Relaxed crystal structures

Nb2Mn3Os (P63/mmc), relaxed in r2SCAN+rVV10:
{"group": "P6_3/mmc", "cell": {"a": 4.941, "c": 8.207}, "sites": [["Nb", "4f", "1/3", "2/3", 0.0694], ["Mn", "6h", 0.828, 0.656, 0.25], ["Os", "2a", 0, 0, 0]]}
